Relaxed structures: P63/mmc Hf3Al3C5(0001) on P63/mmc Hf(0001)

12 cells of Hf3Al3C5(0001) on 13 of Hf(0001), with [01-10] along [7-5-20]; the film is strained by +0.0% and +0.0% in the plane and +0.1% along its normal. The learned potential PET-MAD placed the film on the substrate, for up to three pairs of terminations. DFT then relaxed up to 6 Å on each side of the interface, with the rest of the substrate held and the rest of the film rigid, and the same atoms of each slab alone.

The interface (36 Al, 60 C and 101 Hf atoms), relaxed in r2SCAN+rVV10:
197
Lattice="-3.1827 11.0253 0 -7.9568 -8.269 0 0 0 38.4" pbc="T T F"
Hf -7.96 -4.594 6.935
Hf -4.778 -4.594 6.935
Hf -9.552 -1.838 6.935
Hf -6.369 -1.838 6.935
Hf -3.186 -1.838 6.935
Hf -7.96 0.919 6.935
Hf -4.778 0.919 6.935
Hf -1.595 0.919 6.935
Hf -9.552 3.675 6.935
Hf -6.369 3.675 6.935
Hf -3.186 3.675 6.935
Hf -4.778 6.431 6.935
Hf -3.186 9.188 6.935
Hf -7.957 -6.433 9.356
Hf -6.366 -3.676 9.356
Hf -7.957 -0.92 9.356
Hf -4.775 -0.92 9.356
Hf -1.592 -0.92 9.356
Hf -9.549 1.836 9.356
Hf -6.366 1.836 9.356
Hf -3.183 1.836 9.356
Hf -7.957 4.593 9.356
Hf -4.775 4.593 9.356
Hf -1.592 4.593 9.356
Hf -6.366 7.349 9.356
Hf -3.183 7.349 9.356
Hf -7.957 -4.594 11.919
Hf -4.774 -4.594 11.919
Hf -9.548 -1.837 11.919
Hf -6.365 -1.837 11.919
Hf -3.183 -1.838 11.919
Hf -7.957 0.919 11.919
Hf -4.774 0.919 11.919
Hf -1.591 0.919 11.919
Hf -9.548 3.675 11.919
Hf -6.365 3.675 11.919
Hf -3.183 3.675 11.919
Hf -4.774 6.431 11.919
Hf -3.183 9.188 11.919
Hf -1.596 -0.918 14.416
Hf -6.456 1.814 14.385
Hf -4.674 4.571 14.377
Hf -7.959 4.716 14.397
Hf -7.964 -6.372 14.469
Hf -6.356 -3.62 14.54
Hf -8.002 -0.926 14.518
Hf -4.829 -0.947 14.469
Hf -3.206 1.77 14.453
Hf -9.598 1.91 14.453
Hf -1.543 4.563 14.52
Hf -3.114 7.348 14.455
Hf -6.299 7.378 14.458
Hf -6.337 3.735 16.622
Hf -4.988 0.987 16.819
Hf -9.39 3.819 16.842
Hf -4.698 6.308 16.804
Hf -4.616 -4.389 16.941
Hf -3.209 -1.685 16.884
Hf -1.495 0.872 16.874
Hf -8.167 0.967 16.898
Hf -3.112 3.475 16.875
Hf -3.26 9.142 16.872
Hf -9.614 -2.01 17.034
Hf -7.792 -4.603 17.057
Hf -6.481 -1.706 17.058
Al -5.697 -5.216 19.442
Al -7.988 -2.818 19.44
Al -4.785 -1.965 19.441
Al -1.621 -0.988 19.438
Al -7.065 0.336 19.445
Al -3.92 1.351 19.444
Al -0.868 2.25 19.446
Al -9.586 2.591 19.442
Al -3.238 4.657 19.443
Al -5.698 6.833 19.444
Al -2.395 7.774 19.443
Al -6.41 3.56 19.457
C -7.5 -4.668 20.263
C -4.329 -3.801 20.291
C -6.625 -1.488 20.261
C -3.465 -0.547 20.31
C -0.312 0.385 20.315
C -8.988 0.825 20.299
C -5.817 1.751 20.323
C -2.693 2.749 20.304
C -8.28 4.016 20.317
C -5.098 4.999 20.318
C -1.872 5.948 20.273
C -4.279 8.203 20.308
Hf -6.943 -6.533 21.738
Hf -6.132 -3.303 21.734
Hf -2.943 -2.367 21.742
Hf -8.515 -0.985 21.737
Hf -5.307 -0.075 21.737
Hf -2.149 0.836 21.743
Hf -7.722 2.209 21.736
Hf -4.538 3.151 21.733
Hf -1.371 4.066 21.736
Hf -6.943 5.427 21.734
Hf -3.764 6.38 21.736
Hf -2.961 9.572 21.742
C -5.615 -5.133 23.01
C -7.989 -2.829 23.004
C -4.806 -1.921 23.008
C -1.624 -0.995 23.018
C -7.184 0.376 23.012
C -4.004 1.303 23.015
C -0.833 2.227 23.011
C -9.585 2.674 23.015
C -6.4 3.598 23.015
C -3.215 4.532 23.012
C -5.609 6.819 23.013
C -2.416 7.737 23.009
Hf -7.462 -4.671 24.366
Hf -4.278 -3.753 24.368
Hf -6.662 -1.453 24.366
Hf -3.479 -0.535 24.372
Hf -0.3 0.383 24.373
Hf -9.05 0.845 24.37
Hf -5.866 1.762 24.369
Hf -2.687 2.682 24.369
Hf -8.257 4.057 24.37
Hf -5.074 4.979 24.369
Hf -1.892 5.9 24.366
Hf -4.278 8.196 24.372
C -6.931 -6.506 25.705
C -6.135 -3.291 25.705
C -2.953 -2.372 25.705
C -8.522 -0.994 25.705
C -5.34 -0.075 25.705
C -2.157 0.844 25.705
C -7.727 2.222 25.705
C -4.544 3.141 25.705
C -1.361 4.059 25.705
C -6.931 5.438 25.705
C -3.748 6.356 25.705
C -2.953 9.572 25.705
Hf -5.606 -5.128 27.001
Hf -7.993 -2.831 27.001
Hf -4.81 -1.913 27.001
Hf -1.627 -0.994 27.001
Hf -7.197 0.384 27.001
Hf -4.014 1.303 27.001
Hf -0.832 2.222 27.001
Hf -9.584 2.681 27.001
Hf -6.401 3.6 27.001
Hf -3.219 4.519 27.001
Hf -5.606 6.816 27.001
Hf -2.423 7.735 27.001
C -7.462 -4.668 28.384
C -4.279 -3.749 28.384
C -6.666 -1.452 28.384
C -3.483 -0.533 28.384
C -0.3 0.386 28.384
C -9.053 0.845 28.384
C -5.87 1.764 28.384
C -2.688 2.683 28.384
C -8.257 4.061 28.384
C -5.075 4.98 28.384
C -1.892 5.898 28.384
C -4.279 8.195 28.384
Al -6.93 -6.504 29.293
Al -6.135 -3.288 29.293
Al -2.952 -2.369 29.293
Al -8.522 -0.991 29.293
Al -5.339 -0.072 29.293
Al -2.156 0.846 29.293
Al -7.726 2.225 29.293
Al -4.543 3.143 29.293
Al -1.361 4.062 29.293
Al -6.93 5.44 29.293
Al -3.748 6.359 29.293
Al -2.952 9.575 29.293
C -6.934 -6.508 31.253
C -6.138 -3.293 31.253
C -2.955 -2.374 31.253
C -8.525 -0.996 31.253
C -5.342 -0.077 31.253
C -2.16 0.842 31.253
C -7.729 2.22 31.253
C -4.547 3.139 31.253
C -1.364 4.058 31.253
C -6.934 5.436 31.253
C -3.751 6.355 31.253
C -2.955 9.57 31.253
Al -7.464 -4.67 31.474
Al -4.281 -3.751 31.474
Al -6.668 -1.454 31.474
Al -3.486 -0.535 31.474
Al -0.303 0.383 31.474
Al -9.056 0.843 31.474
Al -5.873 1.762 31.474
Al -2.69 2.68 31.474
Al -8.26 4.059 31.474
Al -5.077 4.977 31.474
Al -1.894 5.896 31.474
Al -4.282 8.193 31.474

The strained slab of P63/mmc Hf3Al3C5(0001) alone (36 Al, 60 C and 36 Hf atoms), relaxed in r2SCAN+rVV10:
132
Lattice="-3.1827 11.0253 0 -7.9568 -8.269 0 0 0 25.6" pbc="T T F"
Al -5.596 -5.119 6.818
Al -7.983 -2.823 6.818
Al -4.8 -1.903 6.819
Al -1.617 -0.985 6.819
Al -7.187 0.394 6.818
Al -4.005 1.312 6.819
Al -0.822 2.232 6.818
Al -9.574 2.69 6.819
Al -6.391 3.61 6.818
Al -3.209 4.528 6.818
Al -5.596 6.825 6.818
Al -2.413 7.744 6.818
C -0.29 0.394 7.45
C -8.248 4.068 7.45
C -7.451 -4.66 7.453
C -4.269 -3.741 7.451
C -6.656 -1.444 7.451
C -3.473 -0.525 7.451
C -9.043 0.853 7.452
C -5.861 1.772 7.451
C -2.678 2.69 7.451
C -5.064 4.987 7.453
C -1.882 5.906 7.451
C -4.269 8.203 7.45
Hf -6.925 -6.496 9.061
Hf -6.129 -3.281 9.061
Hf -2.946 -2.362 9.061
Hf -8.516 -0.984 9.061
Hf -5.333 -0.065 9.061
Hf -2.151 0.854 9.061
Hf -7.72 2.232 9.061
Hf -4.538 3.151 9.061
Hf -1.355 4.069 9.06
Hf -6.924 5.447 9.061
Hf -3.742 6.366 9.06
Hf -2.946 9.582 9.061
C -5.598 -5.119 10.267
C -7.985 -2.822 10.267
C -4.802 -1.903 10.266
C -1.619 -0.984 10.266
C -7.189 0.394 10.266
C -4.006 1.313 10.266
C -0.824 2.231 10.267
C -9.576 2.691 10.266
C -6.394 3.61 10.267
C -3.211 4.528 10.267
C -5.598 6.826 10.267
C -2.415 7.744 10.267
Hf -7.452 -4.66 11.644
Hf -4.27 -3.741 11.644
Hf -6.657 -1.444 11.643
Hf -3.474 -0.525 11.644
Hf -0.291 0.394 11.644
Hf -9.044 0.853 11.644
Hf -5.861 1.772 11.644
Hf -2.678 2.691 11.643
Hf -8.248 4.069 11.644
Hf -5.065 4.987 11.644
Hf -1.883 5.906 11.643
Hf -4.27 8.203 11.644
C -6.924 -6.497 12.972
C -6.129 -3.281 12.972
C -2.946 -2.362 12.972
C -8.516 -0.984 12.972
C -5.333 -0.065 12.972
C -2.15 0.853 12.972
C -7.72 2.232 12.972
C -4.537 3.15 12.972
C -1.355 4.069 12.972
C -6.924 5.447 12.972
C -3.742 6.366 12.972
C -2.946 9.582 12.972
Hf -5.599 -5.118 14.267
Hf -7.986 -2.822 14.267
Hf -4.803 -1.903 14.267
Hf -1.621 -0.984 14.267
Hf -7.19 0.394 14.267
Hf -4.008 1.313 14.267
Hf -0.825 2.232 14.267
Hf -9.578 2.691 14.267
Hf -6.395 3.61 14.267
Hf -3.212 4.529 14.267
Hf -5.599 6.826 14.267
Hf -2.416 7.744 14.267
C -7.455 -4.658 15.65
C -4.272 -3.739 15.65
C -6.659 -1.442 15.65
C -3.477 -0.523 15.65
C -0.294 0.396 15.65
C -9.046 0.855 15.65
C -5.864 1.774 15.65
C -2.681 2.692 15.65
C -8.251 4.071 15.65
C -5.068 4.989 15.65
C -1.885 5.908 15.65
C -4.272 8.205 15.65
Al -6.924 -6.494 16.56
Al -6.128 -3.278 16.56
Al -2.945 -2.359 16.56
Al -8.515 -0.981 16.56
Al -5.332 -0.063 16.56
Al -2.15 0.856 16.56
Al -7.72 2.234 16.56
Al -4.537 3.153 16.56
Al -1.354 4.072 16.56
Al -6.924 5.45 16.56
Al -3.741 6.369 16.56
Al -2.946 9.585 16.56
C -6.927 -6.498 18.52
C -6.132 -3.283 18.52
C -2.949 -2.364 18.52
C -8.519 -0.986 18.52
C -5.336 -0.067 18.52
C -2.153 0.852 18.52
C -7.723 2.23 18.52
C -4.54 3.149 18.52
C -1.357 4.067 18.52
C -6.927 5.446 18.52
C -3.745 6.364 18.52
C -2.949 9.58 18.52
Al -7.458 -4.66 18.74
Al -4.275 -3.741 18.74
Al -6.662 -1.444 18.74
Al -3.479 -0.526 18.74
Al -0.296 0.393 18.74
Al -9.049 0.853 18.74
Al -5.866 1.771 18.74
Al -2.684 2.69 18.74
Al -8.253 4.068 18.74
Al -5.071 4.987 18.74
Al -1.888 5.906 18.74
Al -4.275 8.203 18.74

The interface (36 Al, 60 C and 101 Hf atoms), relaxed in r2SCAN+rVV10:
197
Lattice="-3.1827 11.0253 0 -7.9568 -8.269 0 0 0 38.4" pbc="T T F"
Hf -7.96 -4.594 7.257
Hf -4.778 -4.594 7.257
Hf -9.552 -1.838 7.257
Hf -6.369 -1.838 7.257
Hf -3.186 -1.838 7.257
Hf -7.96 0.919 7.257
Hf -4.778 0.919 7.257
Hf -1.595 0.919 7.257
Hf -9.552 3.675 7.257
Hf -6.369 3.675 7.257
Hf -3.186 3.675 7.257
Hf -4.778 6.431 7.257
Hf -3.186 9.188 7.257
Hf -7.957 -6.433 9.678
Hf -6.366 -3.676 9.678
Hf -7.957 -0.92 9.678
Hf -4.775 -0.92 9.678
Hf -1.592 -0.92 9.678
Hf -9.549 1.836 9.678
Hf -6.366 1.836 9.678
Hf -3.183 1.836 9.678
Hf -7.957 4.593 9.678
Hf -4.775 4.593 9.678
Hf -1.592 4.593 9.678
Hf -6.366 7.349 9.678
Hf -3.183 7.349 9.678
Hf -7.957 -4.594 12.24
Hf -4.774 -4.594 12.24
Hf -9.548 -1.837 12.24
Hf -6.365 -1.837 12.24
Hf -3.183 -1.838 12.24
Hf -7.957 0.919 12.24
Hf -4.774 0.919 12.24
Hf -1.591 0.919 12.24
Hf -9.548 3.675 12.24
Hf -6.365 3.675 12.24
Hf -3.183 3.675 12.24
Hf -4.774 6.431 12.24
Hf -3.183 9.188 12.24
Hf -7.88 -6.402 14.638
Hf -6.433 -3.611 14.638
Hf -1.614 4.516 14.638
Hf -1.537 -0.956 14.72
Hf -8.116 -0.851 14.71
Hf -3.155 1.669 14.709
Hf -7.829 4.706 14.706
Hf -3.235 7.323 14.718
Hf -6.364 7.419 14.719
Hf -6.367 1.835 14.771
Hf -4.864 -0.98 14.87
Hf -9.559 1.959 14.881
Hf -4.679 4.544 14.863
Hf -4.963 -3.914 17.212
Hf -0.901 0.749 17.215
Hf -2.073 5.925 17.23
Hf -7.952 -4.586 17.326
Hf -6.903 -1.691 17.291
Hf -4.84 0.927 17.308
Hf -7.922 0.967 17.296
Hf -3.035 3.132 17.296
Hf -6.331 3.603 17.316
Hf -9.146 4.095 17.282
Hf -5.184 6.491 17.34
Hf -3.034 8.789 17.345
Hf -2.91 -1.512 17.353
C -4.767 8.269 19.191
C -6.358 1.838 19.339
Al -8.976 -0.893 19.365
C -3.978 -0.502 19.425
C -9.573 0.946 19.424
Al -2.68 0.931 19.361
C -5.52 5.066 19.422
Al -7.41 5.478 19.359
Al -7.482 -6.422 19.5
Al -6.597 -3.276 19.508
Al -1.807 4.183 19.515
C -7.947 -4.593 19.638
C -4.74 -3.722 19.561
C -7.141 -1.425 19.567
C -0.842 0.462 19.559
C -3.138 2.785 19.566
C -8.787 4.151 19.559
C -2.345 6.017 19.562
Al -5.855 -0.044 19.706
Al -8.241 2.344 19.691
Al -4.977 3.213 19.705
Al -3.449 -2.363 19.863
Al -4.172 6.455 19.852
Al -3.491 9.688 19.859
Al -3.927 -0.382 21.524
Al -9.494 0.845 21.522
Al -6.361 1.838 21.546
Al -5.649 5.053 21.521
Al -7.946 -4.595 21.591
Al -4.827 -3.764 21.56
Al -7.19 -1.436 21.559
Al -0.831 0.557 21.558
Al -3.107 2.75 21.559
Al -8.774 4.195 21.555
Al -2.272 5.964 21.561
Al -4.764 8.267 21.665
C -3.454 -2.293 22.115
C -4.23 6.416 22.115
C -3.428 9.658 22.114
C -5.823 -0.002 22.165
C -8.217 2.296 22.17
C -5.031 3.219 22.162
C -7.424 -6.426 22.356
C -6.622 -3.225 22.357
C -8.993 -0.922 22.353
C -2.647 0.933 22.353
C -1.839 4.138 22.353
C -7.429 5.501 22.351
Hf -6.102 -5.055 23.837
Hf -8.473 -2.765 23.837
Hf -5.311 -1.846 23.8
Hf -2.121 -0.889 23.835
Hf -7.685 0.45 23.819
Hf -4.492 1.382 23.82
Hf -1.313 2.307 23.837
Hf -10.069 2.774 23.799
Hf -6.896 3.682 23.819
Hf -3.691 4.585 23.8
Hf -6.114 6.87 23.835
Hf -2.88 7.801 23.836
C -7.949 -4.594 25.03
C -4.766 -3.675 25.03
C -7.153 -1.378 25.03
C -3.97 -0.459 25.03
C -0.788 0.46 25.03
C -9.54 0.919 25.03
C -6.357 1.838 25.03
C -3.175 2.756 25.03
C -8.744 4.135 25.03
C -5.562 5.053 25.03
C -2.379 5.972 25.03
C -4.766 8.269 25.03
Hf -7.418 -6.431 26.387
Hf -6.623 -3.216 26.387
Hf -3.44 -2.297 26.387
Hf -9.01 -0.919 26.387
Hf -5.827 0 26.387
Hf -2.644 0.919 26.387
Hf -8.214 2.297 26.387
Hf -5.031 3.216 26.387
Hf -1.849 4.135 26.387
Hf -7.418 5.513 26.387
Hf -4.236 6.431 26.387
Hf -3.44 9.647 26.387
C -6.091 -5.052 27.752
C -8.478 -2.755 27.752
C -5.295 -1.837 27.752
C -2.112 -0.918 27.752
C -7.682 0.46 27.752
C -4.499 1.379 27.752
C -1.317 2.298 27.752
C -10.069 2.757 27.752
C -6.886 3.676 27.752
C -3.704 4.595 27.752
C -6.091 6.892 27.752
C -2.908 7.811 27.752
Hf -7.948 -4.593 28.95
Hf -4.765 -3.675 28.95
Hf -7.152 -1.378 28.95
Hf -3.969 -0.459 28.95
Hf -0.787 0.46 28.95
Hf -9.539 0.919 28.95
Hf -6.356 1.838 28.95
Hf -3.174 2.757 28.95
Hf -8.743 4.135 28.95
Hf -5.561 5.054 28.95
Hf -2.378 5.972 28.95
Hf -4.765 8.27 28.95
C -7.418 -6.437 30.622
C -6.623 -3.221 30.622
C -3.44 -2.302 30.622
C -9.01 -0.924 30.622
C -5.827 -0.005 30.622
C -2.644 0.913 30.622
C -8.214 2.292 30.622
C -5.032 3.21 30.622
C -1.849 4.129 30.622
C -7.418 5.507 30.622
C -4.236 6.426 30.622
C -3.44 9.642 30.622
Al -6.093 -5.058 31.161
Al -8.481 -2.761 31.161
Al -5.298 -1.842 31.161
Al -2.115 -0.923 31.161
Al -7.685 0.455 31.161
Al -4.502 1.374 31.161
Al -1.319 2.293 31.161
Al -10.072 2.752 31.161
Al -6.889 3.671 31.161
Al -3.706 4.59 31.161
Al -6.093 6.886 31.161
Al -2.911 7.805 31.161

The strained slab of P63/mmc Hf3Al3C5(0001) alone (36 Al, 60 C and 36 Hf atoms), relaxed in r2SCAN+rVV10:
132
Lattice="-3.1827 11.0253 0 -7.9568 -8.269 0 0 0 25.6" pbc="T T F"
Al -7.425 -6.432 6.855
Al -6.63 -3.216 6.855
Al -3.447 -2.297 6.855
Al -9.017 -0.919 6.855
Al -5.834 0 6.855
Al -2.651 0.919 6.855
Al -8.221 2.297 6.855
Al -5.038 3.215 6.855
Al -1.855 4.134 6.855
Al -7.425 5.512 6.855
Al -4.243 6.431 6.855
Al -3.447 9.647 6.855
C -7.95 -4.596 7.07
C -4.768 -3.677 7.07
C -7.155 -1.38 7.07
C -3.972 -0.461 7.07
C -0.789 0.458 7.069
C -9.542 0.917 7.069
C -6.359 1.836 7.07
C -3.176 2.755 7.07
C -8.746 4.133 7.07
C -5.563 5.052 7.07
C -2.381 5.97 7.069
C -4.768 8.268 7.069
Al -7.949 -4.596 9.032
Al -4.766 -3.677 9.032
Al -7.153 -1.38 9.032
Al -3.97 -0.461 9.032
Al -0.788 0.457 9.032
Al -9.54 0.917 9.032
Al -6.357 1.836 9.032
Al -3.175 2.754 9.032
Al -8.745 4.133 9.032
Al -5.562 5.051 9.032
Al -2.379 5.97 9.032
Al -4.766 8.267 9.032
C -7.418 -6.434 9.934
C -6.622 -3.218 9.934
C -3.439 -2.299 9.934
C -9.009 -0.921 9.934
C -5.826 -0.002 9.934
C -2.643 0.916 9.934
C -8.213 2.295 9.934
C -5.03 3.213 9.934
C -1.848 4.132 9.934
C -7.418 5.51 9.934
C -4.235 6.429 9.934
C -3.439 9.645 9.934
Hf -6.093 -5.056 11.325
Hf -8.48 -2.759 11.325
Hf -5.297 -1.84 11.325
Hf -2.114 -0.921 11.325
Hf -7.684 0.457 11.325
Hf -4.501 1.376 11.325
Hf -1.319 2.295 11.325
Hf -10.071 2.754 11.325
Hf -6.888 3.673 11.325
Hf -3.706 4.592 11.325
Hf -6.093 6.888 11.325
Hf -2.91 7.807 11.325
C -7.949 -4.596 12.618
C -4.767 -3.678 12.618
C -7.154 -1.381 12.618
C -3.971 -0.462 12.618
C -0.788 0.457 12.618
C -9.541 0.916 12.618
C -6.358 1.835 12.618
C -3.175 2.754 12.618
C -8.745 4.132 12.618
C -5.562 5.051 12.618
C -2.38 5.97 12.618
C -4.767 8.267 12.618
Hf -7.419 -6.434 13.976
Hf -6.623 -3.218 13.976
Hf -3.441 -2.299 13.976
Hf -9.01 -0.921 13.976
Hf -5.828 -0.002 13.976
Hf -2.645 0.916 13.976
Hf -8.215 2.294 13.976
Hf -5.032 3.213 13.976
Hf -1.849 4.132 13.976
Hf -7.419 5.51 13.976
Hf -4.236 6.429 13.976
Hf -3.441 9.645 13.976
C -6.091 -5.055 15.341
C -8.478 -2.758 15.341
C -5.296 -1.839 15.341
C -2.113 -0.92 15.341
C -7.683 0.458 15.341
C -4.5 1.377 15.341
C -1.317 2.295 15.341
C -10.07 2.755 15.341
C -6.887 3.674 15.341
C -3.704 4.592 15.341
C -6.091 6.889 15.341
C -2.909 7.808 15.341
Hf -7.948 -4.596 16.538
Hf -4.766 -3.677 16.538
Hf -7.153 -1.38 16.538
Hf -3.97 -0.461 16.538
Hf -0.787 0.457 16.538
Hf -9.54 0.917 16.538
Hf -6.357 1.836 16.538
Hf -3.174 2.754 16.538
Hf -8.744 4.133 16.538
Hf -5.561 5.051 16.538
Hf -2.379 5.97 16.538
Hf -4.766 8.267 16.538
C -7.419 -6.439 18.21
C -6.623 -3.224 18.21
C -3.441 -2.305 18.21
C -9.011 -0.927 18.21
C -5.828 -0.008 18.21
C -2.645 0.911 18.21
C -8.215 2.289 18.21
C -5.032 3.208 18.21
C -1.849 4.127 18.21
C -7.419 5.505 18.21
C -4.237 6.424 18.21
C -3.441 9.639 18.21
Al -6.094 -5.06 18.749
Al -8.481 -2.763 18.749
Al -5.298 -1.844 18.749
Al -2.116 -0.926 18.749
Al -7.686 0.453 18.749
Al -4.503 1.371 18.749
Al -1.32 2.29 18.749
Al -10.073 2.749 18.749
Al -6.89 3.668 18.749
Al -3.707 4.587 18.749
Al -6.094 6.884 18.749
Al -2.912 7.803 18.749
